Relaxed structures from a DFT study of interstitial Na at the intrinsic stacking fault on (111) in InP (F-43m)

They can include metastable forms, forms that only their symmetry keeps from distorting, and reference structures, such as a clean host or a free molecule. Many lattices were held, and may come from another functional. Learned potentials proposed many of the starting structures, and made any amorphous part.

A periodic cell with the fault and a point defect at one site (96 In, 1 Na and 96 P atoms, charge +1), relaxed in r2SCAN:
193
Lattice="12.6145 -7.283 0 0 14.566 0 0 0 27.4822" pbc="T T T"
P 10.51 -3.642 2.566
P 4.199 -0.001 2.564
P 8.403 -0.002 2.565
P 12.61 0.003 2.566
P 2.098 3.638 2.556
P 6.3 3.64 2.566
P 10.511 3.643 2.556
P 4.201 7.286 2.566
P 8.408 7.281 2.566
P 12.611 7.282 2.565
P 2.098 10.927 2.565
P 6.3 10.927 2.555
In 6.299 -1.216 3.415
In 10.508 -1.213 3.413
In 0 2.426 3.415
In 4.196 2.426 3.416
In 8.41 2.43 3.402
In 12.61 2.433 3.415
In 2.099 6.064 3.403
In 6.303 6.069 3.413
In 10.512 6.066 3.415
In 4.202 9.716 3.415
In 8.401 9.714 3.403
In 2.098 13.353 3.418
P 8.394 -4.846 5.981
P 2.103 -1.214 6.001
P 6.301 -1.219 5.998
P 10.514 -1.214 5.994
P 0.008 2.424 5.998
P 4.198 2.424 5.999
P 8.427 2.437 5.98
P 2.104 6.05 5.98
P 6.309 6.069 5.994
P 10.52 6.064 5.998
P 0 9.719 5.998
P 4.207 9.719 5.998
In 10.5 -6.061 6.797
In 8.411 -2.422 6.844
In 12.612 -2.43 6.845
In 6.322 1.221 6.796
In 10.518 1.212 6.845
In 4.211 4.853 6.845
In 8.412 4.86 6.845
In 2.104 8.482 6.795
In 6.304 8.494 6.844
In 4.198 -2.423 6.868
In 2.103 1.205 6.867
In 0.009 12.143 6.868
P 10.42 -6.013 9.378
P 8.397 -2.415 9.423
P 10.538 1.224 9.424
P 6.413 1.271 9.377
P 0.005 4.832 9.424
P 4.212 4.833 9.424
P 8.435 4.868 9.424
P 2.109 8.38 9.377
P 6.293 8.508 9.424
P 4.18 -2.411 9.462
P 2.109 1.18 9.462
P 0.037 12.155 9.463
In 12.469 -7.194 10.229
In 4.365 0.09 10.226
In 2.108 10.743 10.228
In 6.3 -3.633 10.295
In 10.498 -3.608 10.299
In 8.455 0 10.299
In 12.6 -0.034 10.3
In 2.109 3.626 10.296
In 6.333 3.676 10.3
In 10.533 3.65 10.295
In 4.231 7.249 10.299
In 8.377 7.283 10.299
Na 2.114 13.342 11.559
P 12.603 -7.273 12.867
P 6.333 -3.652 12.874
P 10.522 -3.639 12.875
P 4.232 0.009 12.865
P 8.419 -0.005 12.875
P 6.312 3.644 12.876
P 10.502 3.631 12.874
P 2.11 3.66 12.875
P 0.002 7.282 12.876
P 4.217 7.283 12.875
P 8.415 7.278 12.875
P 2.11 10.898 12.868
In 10.493 -6.055 13.757
In 4.254 -2.455 13.772
In 8.423 -2.428 13.751
In 6.34 1.227 13.757
In 10.516 1.208 13.751
In 2.111 1.261 13.771
In 12.58 4.83 13.772
In 0.004 4.858 13.751
In 4.215 4.86 13.751
In 8.411 4.855 13.751
In 2.109 8.463 13.759
In 6.317 8.491 13.752
P 10.514 -6.068 16.326
P 4.211 -2.428 16.333
P 8.415 -2.427 16.324
P 2.108 1.215 16.332
P 6.315 1.215 16.326
P 10.517 1.213 16.324
P 0.004 4.855 16.325
P 4.211 4.855 16.325
P 8.414 4.856 16.324
P 2.107 8.493 16.327
P 6.312 8.496 16.325
P 0.004 12.137 16.333
In 6.318 -3.645 17.189
In 10.517 -3.639 17.188
In 0.001 0.003 17.185
In 4.215 0.003 17.187
In 8.417 -0.001 17.187
In 2.108 3.648 17.189
In 6.313 3.644 17.187
In 10.511 3.638 17.189
In 0.002 7.281 17.187
In 4.212 7.281 17.188
In 8.412 7.282 17.188
In 2.108 10.919 17.186
P 6.308 -3.642 19.757
P 10.512 -3.642 19.756
P 0 0.001 19.753
P 4.206 0 19.754
P 8.41 0 19.756
P 2.103 3.642 19.757
P 6.308 3.641 19.755
P 10.512 3.641 19.757
P 0.001 7.282 19.756
P 4.205 7.283 19.756
P 8.41 7.283 19.756
P 2.103 10.923 19.754
In 8.41 -4.856 20.615
In 2.103 -1.214 20.61
In 6.309 -1.214 20.614
In 10.513 -1.214 20.614
In 0 2.428 20.614
In 4.206 2.429 20.614
In 8.41 2.428 20.615
In 2.103 6.07 20.616
In 6.308 6.069 20.614
In 10.512 6.07 20.614
In 0 9.71 20.614
In 4.206 9.71 20.614
P 12.611 -4.855 23.186
P 6.304 -1.213 23.186
P 10.509 -1.213 23.185
P 4.202 2.428 23.186
P 8.406 2.428 23.186
P 12.611 2.428 23.186
P 2.099 6.07 23.187
P 6.304 6.069 23.185
P 10.508 6.07 23.186
P 4.202 9.711 23.186
P 8.406 9.711 23.187
P 2.098 13.353 23.181
In 4.2 -2.426 24.039
In 8.407 -2.427 24.041
In 12.611 -2.427 24.042
In 2.099 1.214 24.039
In 6.304 1.214 24.042
In 10.508 1.214 24.041
In 4.201 4.856 24.042
In 8.406 4.856 24.042
In 12.612 4.856 24.039
In 2.099 8.498 24.043
In 6.304 8.496 24.041
In 10.509 8.497 24.043
P 8.406 -2.428 26.616
P 12.609 -2.426 26.616
P 2.096 1.212 26.613
P 6.301 1.214 26.617
P 10.505 1.213 26.616
P 4.199 4.857 26.616
P 8.403 4.855 26.616
P 12.61 4.857 26.613
P 2.097 8.498 26.617
P 6.303 8.496 26.616
P 10.507 8.497 26.617
P 4.197 12.14 26.613
In 10.509 -3.641 27.47
In 4.199 0 27.468
In 8.403 -0.001 27.47
In 12.609 0.002 27.47
In 2.097 3.64 27.462
In 6.3 3.641 27.47
In 10.508 3.643 27.462
In 4.2 7.285 27.47
In 8.405 7.282 27.47
In 12.61 7.283 27.469
In 2.097 10.926 27.469
In 6.3 10.926 27.461

A periodic cell with the fault and a point defect at one site (96 In, 1 Na and 96 P atoms, charge +1), relaxed in r2SCAN:
193
Lattice="12.6145 -7.283 0 0 14.566 0 0 0 27.4822" pbc="T T T"
In 8.406 0.001 0
In 10.51 3.641 0.006
In 8.409 7.283 0.001
In 2.101 10.923 0
In 6.305 10.924 0.007
In 2.099 3.641 0.231
P 6.307 -3.641 2.574
P 10.51 -3.638 2.566
P 4.202 -0.002 2.565
P 8.409 0.001 2.569
P 12.61 0 2.565
P 6.308 3.646 2.565
P 10.512 3.642 2.573
P 4.208 7.282 2.565
P 8.41 7.284 2.57
P 2.102 10.925 2.57
P 0.002 14.563 2.566
P 2.101 3.642 2.729
In 8.408 -4.855 3.432
In 6.308 -1.213 3.431
In 10.51 -1.212 3.436
In 8.41 2.428 3.431
In 6.309 6.071 3.436
In 10.511 6.069 3.432
In 0 9.713 3.431
In 4.204 9.712 3.431
In 2.103 13.35 3.436
In 12.572 -4.879 3.47
In 4.247 2.404 3.469
In 2.102 6.119 3.469
P 8.41 -4.854 6.003
P 12.606 -4.858 6.031
P 2.103 -1.214 6.005
P 6.308 -1.212 6.002
P 10.511 -1.211 6.004
P 4.213 2.424 6.03
P 8.41 2.429 6.002
P 2.103 6.08 6.03
P 6.309 6.072 6.005
P 10.512 6.071 6.003
P 0.001 9.712 6.002
P 4.205 9.712 6.002
In 4.207 -2.427 6.862
In 8.408 -2.427 6.862
In 12.61 -2.423 6.87
In 2.102 1.209 6.87
In 6.318 1.21 6.876
In 10.513 1.217 6.862
In 4.21 4.859 6.87
In 8.411 4.856 6.862
In 2.103 8.51 6.876
In 6.307 8.5 6.862
In 10.502 8.493 6.877
In -0.001 12.139 6.862
P 4.206 -2.427 9.434
P 8.409 -2.426 9.434
P 2.103 1.214 9.439
P 6.311 1.213 9.444
P 10.512 1.216 9.433
P 0 4.857 9.439
P 4.206 4.857 9.439
P 8.411 4.857 9.434
P 2.103 8.503 9.444
P 6.308 8.499 9.434
P 10.509 8.496 9.445
P 0 12.14 9.434
In 6.308 -3.64 10.296
In 10.511 -3.639 10.295
In 0 0 10.296
In 4.206 0 10.295
In 8.415 -0.001 10.299
In 2.103 3.643 10.296
In 6.309 3.644 10.296
In 10.513 3.643 10.295
In -0.001 7.286 10.295
In 4.207 7.286 10.295
In 8.406 7.282 10.299
In 2.103 10.931 10.299
P 6.308 -3.64 12.876
P 10.512 -3.638 12.874
P 0.002 0 12.875
P 4.204 0 12.874
P 8.412 0 12.878
P 12.613 0.001 12.874
P 2.103 3.643 12.875
P 6.308 3.645 12.875
P 10.512 3.643 12.876
P 4.207 7.284 12.874
P 8.408 7.283 12.879
P 2.103 10.928 12.878
In 10.513 -6.067 13.723
In 4.206 -2.426 13.732
In 8.41 -2.428 13.732
In 2.103 1.215 13.73
In 6.306 1.216 13.722
In 10.513 1.216 13.732
In 0 4.857 13.73
In 4.205 4.857 13.73
In 8.41 4.855 13.733
In 2.102 8.497 13.723
In 6.306 8.499 13.733
In -0.001 12.14 13.733
P 10.516 -6.066 16.305
P 4.205 -2.425 16.315
P 8.411 -2.428 16.315
P 2.102 1.216 16.313
P 6.303 1.217 16.304
P 10.514 1.214 16.315
P 0 4.856 16.313
P 4.204 4.856 16.313
P 8.408 4.855 16.316
P 2.102 8.493 16.304
P 6.305 8.497 16.316
P -0.001 12.141 16.316
In 8.403 0.005 17.149
In 8.415 7.287 17.15
In 2.102 10.918 17.148
In 6.307 -3.64 17.161
In 10.514 -3.642 17.16
In -0.001 0.004 17.16
In 4.205 0.005 17.16
In 2.102 3.642 17.161
In 6.304 3.64 17.161
In 10.512 3.642 17.161
In 0.003 7.283 17.16
In 4.201 7.283 17.161
P 12.611 -7.277 19.742
P 6.306 -3.641 19.741
P 10.515 -3.645 19.742
P 4.204 0.006 19.742
P 8.389 0.012 19.726
P 2.101 3.642 19.743
P 6.3 3.638 19.743
P 10.51 3.642 19.742
P 0.004 7.281 19.742
P 4.197 7.281 19.743
P 8.426 7.294 19.727
P 2.101 10.902 19.726
In 10.495 -1.204 20.537
In 6.32 6.078 20.539
In 2.101 13.334 20.535
In 8.408 -4.849 20.594
In 6.301 -1.217 20.593
In 0.004 2.431 20.604
In 4.197 2.431 20.605
In 8.408 2.434 20.593
In 12.608 2.425 20.593
In 2.1 6.063 20.606
In 10.515 6.066 20.594
In 4.208 9.708 20.593
P 10.385 -1.143 23.121
P 6.423 6.137 23.123
P 2.099 13.204 23.119
P 8.428 -4.842 23.173
P 6.281 -1.204 23.172
P 0.021 2.44 23.196
P 4.175 2.439 23.196
P 8.384 2.442 23.173
P 12.609 2.4 23.173
P 2.097 6.039 23.198
P 10.532 6.079 23.173
P 4.204 9.684 23.173
In 10.521 -6.063 24.047
In 12.423 -2.32 23.965
In 2.099 0.991 23.962
In 6.291 1.22 24.046
In 4.383 4.96 23.966
In 2.099 8.482 24.047
In 8.357 -2.431 24.053
In 10.485 1.257 24.052
In 12.584 4.811 24.053
In 8.455 4.853 24.053
In 6.327 8.538 24.053
In 4.229 12.095 24.053
Na 2.089 3.625 24.908
P 10.51 -6.069 26.617
P 4.202 -2.427 26.621
P 8.409 -2.428 26.621
P 2.099 1.236 26.599
P 6.305 1.213 26.616
P 10.51 1.212 26.62
P 0.017 4.843 26.601
P 4.18 4.841 26.6
P 8.406 4.855 26.621
P 2.101 8.496 26.617
P 6.305 8.494 26.621
P -0.001 12.139 26.621
In 12.613 -7.279 27.476
In 10.514 -3.643 27.476
In 4.202 0.005 27.475
In 6.3 3.639 27.475
In 0.002 7.28 27.475
In 4.199 7.278 27.475

A periodic cell with the fault and a point defect at one site (96 In, 1 Na and 96 P atoms, charge +1), relaxed in r2SCAN:
193
Lattice="12.6145 -7.283 0 0 14.566 0 0 0 27.4822" pbc="T T T"
P 10.517 -3.646 2.565
P 0.003 -0.002 2.565
P 4.205 -0.001 2.557
P 8.415 -0.005 2.566
P 2.104 3.637 2.565
P 6.308 3.636 2.566
P 10.515 3.641 2.566
P 0.003 7.275 2.555
P 4.205 7.278 2.566
P 8.417 7.282 2.556
P 2.106 10.924 2.567
P 6.313 10.919 2.567
In 2.106 -1.213 3.416
In 6.306 -1.214 3.404
In 10.52 -1.219 3.416
In 0.003 2.424 3.418
In 4.204 2.422 3.416
In 8.413 2.424 3.414
In 2.101 6.064 3.415
In 6.316 6.069 3.403
In 10.515 6.07 3.416
In 0.003 9.701 3.403
In 4.208 9.707 3.413
In 8.417 9.705 3.416
P 2.107 -1.209 5.999
P 6.294 -1.207 5.981
P 10.524 -1.22 5.999
P 0.003 2.424 6.001
P 4.201 2.419 5.999
P 8.413 2.425 5.994
P 2.098 6.063 5.998
P 6.328 6.076 5.98
P 10.515 6.074 5.999
P 0.003 9.688 5.981
P 4.208 9.707 5.994
P 8.42 9.702 5.999
In 8.4 -2.423 6.796
In 6.311 1.216 6.846
In 10.512 1.208 6.846
In 4.222 4.86 6.795
In 8.418 4.85 6.846
In 2.11 8.491 6.845
In 6.311 8.499 6.846
In 0.004 12.119 6.797
In 4.204 12.133 6.846
In 10.523 -6.068 6.868
In 2.098 1.215 6.869
In 0.004 4.843 6.868
P 8.314 -2.374 9.378
P 6.293 1.222 9.425
P 10.515 1.187 9.425
P 4.312 4.911 9.376
P 8.435 4.862 9.425
P 2.108 8.47 9.425
P 6.331 8.506 9.425
P 0.005 12.02 9.378
P 4.189 12.145 9.425
P 10.546 -6.056 9.462
P 2.077 1.228 9.464
P 0.005 4.816 9.462
In 10.361 -3.556 10.228
In 2.266 3.73 10.226
In 0.004 14.384 10.229
In 4.196 0.004 10.296
In 8.395 0.03 10.3
In 6.352 3.638 10.3
In 10.497 3.604 10.3
In 0.005 7.262 10.296
In 4.23 7.314 10.3
In 8.428 7.288 10.296
In 2.127 10.886 10.3
In 6.273 10.921 10.3
Na 0.016 2.432 11.546
P 10.5 -3.634 12.866
P 4.228 -0.014 12.875
P 8.418 -0.001 12.876
P 2.13 3.65 12.866
P 6.315 3.633 12.876
P 10.513 3.638 12.876
P 0.005 7.299 12.875
P 4.207 7.283 12.876
P 8.398 7.269 12.875
P 2.112 10.922 12.876
P 6.311 10.916 12.876
P 0.005 14.542 12.866
In 8.39 -2.417 13.758
In 2.15 1.187 13.77
In 6.319 1.21 13.752
In 10.514 1.215 13.751
In 8.412 4.846 13.752
In 0.006 4.899 13.771
In 4.237 4.867 13.759
In 2.11 8.498 13.752
In 6.307 8.493 13.752
In 10.476 8.47 13.77
In 0.005 12.106 13.758
In 4.213 12.129 13.752
P 8.413 -2.43 16.327
P 2.109 1.209 16.332
P 6.313 1.211 16.325
P 10.517 1.21 16.325
P 0.006 4.853 16.333
P 4.214 4.853 16.327
P 8.416 4.851 16.325
P 2.109 8.493 16.325
P 6.312 8.493 16.325
P 10.516 8.492 16.332
P 0.006 12.132 16.327
P 4.21 12.134 16.325
In 10.513 -3.643 17.186
In 4.216 -0.007 17.189
In 8.415 -0.001 17.188
In 2.113 3.64 17.187
In 6.316 3.636 17.188
In 10.516 3.636 17.188
In 0.005 7.286 17.189
In 4.211 7.283 17.188
In 8.409 7.276 17.189
In 2.111 10.919 17.188
In 6.31 10.919 17.188
In 0.005 14.557 17.186
P 6.312 -3.645 19.756
P 10.517 -3.645 19.754
P 4.21 -0.004 19.757
P 8.414 -0.004 19.756
P 2.109 3.638 19.754
P 6.313 3.638 19.756
P 10.518 3.637 19.756
P 0.005 7.279 19.757
P 4.211 7.279 19.756
P 8.415 7.279 19.757
P 2.107 10.92 19.756
P 0.006 14.561 19.754
In 8.414 -4.859 20.615
In 6.313 -1.218 20.616
In 10.517 -1.217 20.615
In 0.005 2.424 20.61
In 4.211 2.424 20.615
In 8.415 2.424 20.615
In 2.108 6.066 20.615
In 6.313 6.065 20.616
In 10.517 6.065 20.614
In 0.005 9.707 20.616
In 4.21 9.707 20.614
In 2.108 13.347 20.615
P 8.414 -4.858 23.186
P 2.107 -1.218 23.186
P 6.312 -1.217 23.187
P 10.516 -1.217 23.186
P 0.005 2.424 23.181
P 4.21 2.425 23.186
P 8.414 2.424 23.186
P 2.107 6.066 23.186
P 6.312 6.066 23.187
P 10.517 6.066 23.186
P 0.004 9.707 23.187
P 4.209 9.707 23.186
In 10.517 -6.072 24.039
In 4.209 -2.431 24.042
In 8.414 -2.431 24.043
In 2.106 1.211 24.039
In 6.312 1.21 24.042
In 10.516 1.211 24.042
In 0.004 4.85 24.039
In 4.209 4.852 24.043
In 8.414 4.852 24.042
In 2.108 8.494 24.042
In 6.311 8.493 24.042
In 0.004 12.135 24.043
P 10.518 -6.072 26.613
P 4.21 -2.432 26.617
P 8.414 -2.431 26.617
P 2.105 1.211 26.613
P 6.313 1.21 26.617
P 10.516 1.212 26.616
P 0.004 4.849 26.613
P 4.208 4.852 26.617
P 8.413 4.851 26.616
P 2.107 8.495 26.616
P 6.31 8.493 26.616
P 0.004 12.135 26.618
In 10.517 -3.645 27.469
In 0.004 -0.003 27.469
In 4.207 -0.002 27.463
In 8.415 -0.004 27.47
In 2.106 3.638 27.469
In 6.31 3.637 27.47
In 10.516 3.64 27.47
In 0.004 7.278 27.461
In 4.207 7.279 27.47
In 8.416 7.281 27.462
In 2.107 10.923 27.471
In 6.313 10.92 27.471

A periodic cell with the fault and a point defect at one site (96 In, 1 Na and 96 P atoms, charge +1), relaxed in r2SCAN:
193
Lattice="12.6145 -7.283 0 0 14.566 0 0 0 27.4822" pbc="T T T"
In 10.46 -3.645 0.004
In 0.012 0.006 -0.001
In 12.589 0.041 0.004
In 10.558 3.638 0.005
In 4.203 7.265 -0.003
In 8.431 7.323 0.004
In 2.073 10.879 0.004
In 6.332 10.88 0.004
Na 4.194 2.41 0.857
P 10.512 -3.642 2.572
P 4.203 0.02 2.55
P 8.408 -0.001 2.568
P 2.121 3.628 2.55
P 6.284 3.627 2.551
P 10.509 3.641 2.573
P -0.001 7.28 2.572
P 4.203 7.281 2.568
P 8.407 7.28 2.573
P 2.102 10.924 2.572
P 6.304 10.924 2.572
P -0.001 14.565 2.569
In 2.102 -1.211 3.427
In 6.305 -1.211 3.426
In 10.509 -1.214 3.433
In 0.003 2.425 3.427
In 8.403 2.425 3.426
In 12.613 2.426 3.439
In 2.104 6.064 3.426
In 6.302 6.064 3.426
In 10.512 6.069 3.434
In 4.203 9.707 3.433
In 8.408 9.709 3.439
In 4.204 2.427 3.663
P 8.409 -4.855 6.007
P 12.612 -4.852 5.999
P 6.305 -1.217 5.999
P 10.511 -1.213 6.003
P 8.411 2.431 5.999
P 2.098 6.069 5.998
P 6.311 6.069 5.998
P 10.512 6.07 6.004
P 0 9.711 6.007
P 4.204 9.71 6.003
P 2.104 13.349 5.999
P 4.204 2.427 6.162
In 10.511 -6.07 6.865
In 8.411 -2.428 6.865
In 12.612 -2.426 6.869
In 2.06 1.189 6.901
In 6.349 1.189 6.901
In 10.513 1.213 6.865
In 4.204 4.904 6.901
In 8.411 4.857 6.869
In 12.613 4.855 6.865
In 2.102 8.498 6.865
In 6.307 8.498 6.864
In 4.205 12.135 6.869
P 10.513 -6.068 9.435
P 4.206 -2.429 9.437
P 8.411 -2.426 9.435
P 10.513 1.215 9.435
P -0.001 4.858 9.437
P 8.412 4.858 9.437
P 2.104 8.498 9.435
P 6.308 8.498 9.435
P 0.001 12.14 9.435
P 2.095 1.21 9.462
P 6.316 1.21 9.462
P 4.205 4.866 9.461
In 6.31 -3.641 10.299
In 10.512 -3.641 10.299
In 4.206 -0.005 10.305
In 8.421 -0.004 10.313
In 2.098 3.646 10.305
In 6.313 3.646 10.304
In 10.515 3.641 10.299
In 0.002 7.287 10.299
In 4.206 7.296 10.313
In 8.41 7.286 10.298
In 12.605 7.278 10.314
In 2.102 10.925 10.299
P 6.309 -3.639 12.876
P 10.514 -3.64 12.876
P 4.206 0 12.881
P 8.414 0 12.887
P 2.102 3.644 12.881
P 6.31 3.644 12.88
P 10.513 3.642 12.876
P 0.002 7.285 12.876
P 4.206 7.288 12.887
P 8.41 7.285 12.876
P 12.612 7.283 12.888
P 2.103 10.927 12.876
In 10.51 -6.066 13.739
In 4.206 -2.428 13.737
In 8.412 -2.429 13.739
In 2.103 1.215 13.735
In 6.309 1.216 13.735
In 10.517 1.216 13.739
In 0 4.858 13.737
In 4.206 4.857 13.735
In 8.413 4.858 13.737
In 2.101 8.501 13.739
In 6.311 8.501 13.738
In 0 12.136 13.739
P 10.511 -6.067 16.318
P 4.206 -2.427 16.317
P 8.412 -2.428 16.318
P 2.105 1.216 16.314
P 6.307 1.217 16.314
P 10.516 1.216 16.318
P 0.001 4.858 16.317
P 4.206 4.855 16.314
P 8.412 4.857 16.317
P 2.103 8.5 16.318
P 6.31 8.5 16.318
P 0.001 12.138 16.318
In 6.309 -3.639 17.17
In 10.514 -3.641 17.169
In 0.003 0.003 17.159
In 4.206 0.001 17.165
In 8.41 0.003 17.159
In 2.104 3.643 17.165
In 6.309 3.643 17.166
In 10.513 3.642 17.17
In 0.003 7.285 17.17
In 4.206 7.283 17.159
In 8.41 7.284 17.169
In 2.104 10.927 17.169
P 6.308 -3.639 19.747
P 10.514 -3.641 19.747
P 0.004 0.003 19.735
P 4.205 0.002 19.743
P 8.406 0.004 19.735
P 2.103 3.642 19.743
P 6.307 3.642 19.743
P 10.511 3.642 19.747
P 0.002 7.283 19.747
P 4.205 7.278 19.734
P 8.409 7.283 19.747
P 2.103 10.927 19.747
In 8.41 -4.855 20.594
In 2.102 -1.209 20.593
In 6.308 -1.209 20.592
In 10.506 -1.209 20.582
In 0.003 2.426 20.593
In 4.205 2.428 20.593
In 8.407 2.426 20.593
In 2.106 6.068 20.593
In 6.305 6.068 20.593
In 10.519 6.074 20.584
In 0 9.712 20.594
In 4.205 9.703 20.582
P 8.409 -4.856 23.175
P 2.1 -1.208 23.175
P 6.308 -1.208 23.175
P 10.492 -1.203 23.16
P 0.004 2.422 23.176
P 4.204 2.427 23.174
P 8.404 2.423 23.176
P 2.108 6.066 23.175
P 6.3 6.066 23.175
P 10.529 6.079 23.161
P -0.001 9.71 23.175
P 4.204 9.687 23.159
In 10.511 -6.064 24.028
In 8.404 -2.431 24.027
In 12.598 -2.42 23.97
In 2.108 1.217 24.039
In 6.3 1.216 24.038
In 10.511 1.219 24.027
In 4.204 4.848 24.038
In 8.423 4.863 23.972
In 2.097 8.494 24.027
In 6.311 8.493 24.027
In 0.004 12.134 24.028
In 4.204 12.12 23.969
P 10.531 -6.057 26.607
P 8.384 -2.419 26.606
P 12.488 -2.359 26.554
P 2.126 1.225 26.63
P 6.279 1.224 26.629
P 10.488 1.227 26.607
P 4.201 4.824 26.63
P 8.527 4.922 26.556
P 2.098 8.468 26.606
P 6.308 8.468 26.607
P 4.202 11.989 26.552
P 0.021 12.148 26.607
In 4.204 -0.224 27.396
In 1.913 3.748 27.397
In 6.487 3.745 27.399
In 8.395 0.006 27.479

A periodic cell with the fault and a point defect at one site (96 In, 1 Na and 96 P atoms, charge +1), relaxed in r2SCAN:
193
Lattice="12.6145 -7.283 0 0 14.566 0 0 0 27.4822" pbc="T T T"
In 10.5 -3.646 0.005
In 8.458 -0.031 0.02
In 12.611 0.01 0.005
In 10.521 3.636 0.005
In 4.204 7.337 0.019
In 8.41 7.292 0.005
In 12.56 7.251 0.022
In 2.093 10.915 0.005
In 6.315 10.915 0.005
In 4.202 -0.086 0.059
In 2.028 3.68 0.057
In 6.377 3.68 0.055
P 10.509 -3.641 2.574
P 4.204 -0.009 2.607
P 8.411 -0.002 2.583
P 12.612 0.001 2.574
P 2.095 3.645 2.606
P 6.314 3.645 2.604
P 10.514 3.642 2.574
P 4.204 7.284 2.582
P 8.411 7.284 2.574
P 12.611 7.281 2.584
P 2.101 10.921 2.573
P 6.307 10.921 2.573
In 8.409 -4.856 3.44
In 12.6 -4.859 3.448
In 6.317 -1.225 3.448
In 10.516 -1.216 3.443
In 4.205 2.427 3.443
In 8.423 2.425 3.448
In 2.097 6.082 3.448
In 6.312 6.082 3.448
In 10.508 6.066 3.443
In 0 9.71 3.44
In 4.205 9.714 3.442
In 2.092 13.34 3.448
P 8.41 -4.855 6.008
P 12.612 -4.856 6.014
P 6.309 -1.215 6.014
P 10.513 -1.214 6.01
P 4.205 2.428 6.009
P 8.412 2.427 6.014
P 2.103 6.071 6.014
P 6.308 6.072 6.014
P 10.511 6.069 6.01
P 0 9.711 6.008
P 4.205 9.711 6.009
P 2.101 13.35 6.014
In 4.205 -2.428 6.869
In 8.412 -2.429 6.87
In 2.102 1.213 6.868
In 6.308 1.214 6.868
In 10.515 1.213 6.87
In 0 4.856 6.869
In 4.206 4.856 6.868
In 8.41 4.855 6.87
In 12.612 4.854 6.87
In 2.102 8.5 6.87
In 6.308 8.5 6.87
In 10.51 8.496 6.87
P 10.512 -6.069 9.439
P 4.205 -2.428 9.438
P 8.411 -2.428 9.438
P 2.103 1.214 9.437
P 6.307 1.214 9.437
P 10.513 1.214 9.438
P 0.001 4.856 9.438
P 4.205 4.855 9.437
P 8.41 4.855 9.438
P 2.103 8.497 9.438
P 6.308 8.498 9.438
P 0 12.138 9.439
In 6.308 -3.641 10.297
In 10.513 -3.641 10.297
In 0.001 0 10.296
In 4.205 0 10.297
In 8.41 0 10.296
In 2.103 3.642 10.297
In 6.308 3.642 10.298
In 10.512 3.642 10.297
In 0.001 7.283 10.297
In 4.206 7.283 10.296
In 8.41 7.283 10.297
In 2.103 10.925 10.297
P 6.308 -3.642 12.875
P 10.512 -3.641 12.875
P 0.001 0.001 12.875
P 4.205 0 12.875
P 8.41 0.001 12.874
P 2.103 3.642 12.875
P 6.308 3.642 12.876
P 10.513 3.642 12.875
P 0 7.284 12.875
P 4.205 7.283 12.874
P 8.41 7.283 12.875
P 2.103 10.924 12.875
In 10.513 -6.069 13.729
In 4.205 -2.428 13.728
In 8.41 -2.427 13.729
In 2.103 1.214 13.73
In 6.308 1.214 13.73
In 10.512 1.214 13.729
In 0 4.856 13.728
In 4.205 4.856 13.73
In 8.41 4.856 13.729
In 2.103 8.496 13.729
In 6.307 8.496 13.729
In 0.001 12.139 13.729
P 10.514 -6.067 16.31
P 8.409 -2.427 16.31
P 12.613 -2.426 16.31
P 2.103 1.214 16.312
P 6.308 1.214 16.312
P 10.511 1.216 16.31
P 4.206 4.856 16.312
P 8.413 4.857 16.31
P 2.103 8.496 16.31
P 6.308 8.496 16.31
P 0.002 12.139 16.31
P 4.206 12.136 16.31
In 6.308 -3.643 17.157
In 10.511 -3.64 17.156
In 0 0 17.158
In 4.206 -0.002 17.153
In 8.411 0 17.158
In 2.101 3.644 17.153
In 6.311 3.644 17.154
In 10.515 3.643 17.157
In -0.001 7.285 17.157
In 4.206 7.284 17.158
In 8.413 7.285 17.157
In 2.103 10.923 17.156
P 10.507 -3.638 19.734
P 4.205 -0.01 19.734
P 8.412 -0.001 19.737
P 12.61 0.003 19.735
P 2.094 3.647 19.734
P 6.316 3.646 19.735
P 10.517 3.645 19.735
P 4.205 7.286 19.737
P 8.415 7.286 19.735
P 12.613 7.282 19.737
P 2.103 10.919 19.734
P 6.307 10.919 19.735
In 4.205 2.427 20.532
In 8.41 -4.855 20.59
In 12.606 -4.855 20.577
In 6.313 -1.221 20.578
In 10.514 -1.214 20.591
In 8.419 2.427 20.578
In 2.099 6.077 20.578
In 6.312 6.077 20.578
In 10.511 6.069 20.591
In 0 9.711 20.59
In 4.205 9.712 20.591
In 2.098 13.345 20.577
P 4.203 2.425 23.127
P 8.409 -4.856 23.17
P 12.583 -4.847 23.159
P 6.314 -1.245 23.16
P 10.513 -1.216 23.172
P 8.438 2.436 23.16
P 2.08 6.089 23.16
P 6.329 6.089 23.16
P 10.51 6.067 23.172
P 0 9.709 23.17
P 4.204 9.712 23.172
P 2.095 13.32 23.159
In 8.423 -2.437 24.034
In 12.611 -2.427 24.034
In 2.026 1.169 23.976
In 6.38 1.171 23.977
In 10.526 1.206 24.034
In 12.6 4.845 24.034
In 4.204 4.936 23.977
In 8.413 4.857 24.034
In 2.101 8.512 24.034
In 6.307 8.512 24.034
In 10.497 8.489 24.034
In 4.204 12.134 24.034
Na 4.197 2.417 25.757
P 10.505 -6.065 26.61
P 8.406 -2.436 26.61
P 12.585 -2.413 26.61
P 2.056 1.186 26.633
P 6.346 1.187 26.632
P 10.516 1.218 26.61
P 4.203 4.898 26.631
P 8.436 4.87 26.609
P 2.094 8.496 26.61
P 6.313 8.496 26.61
P 0 12.129 26.61
P 4.203 12.103 26.61
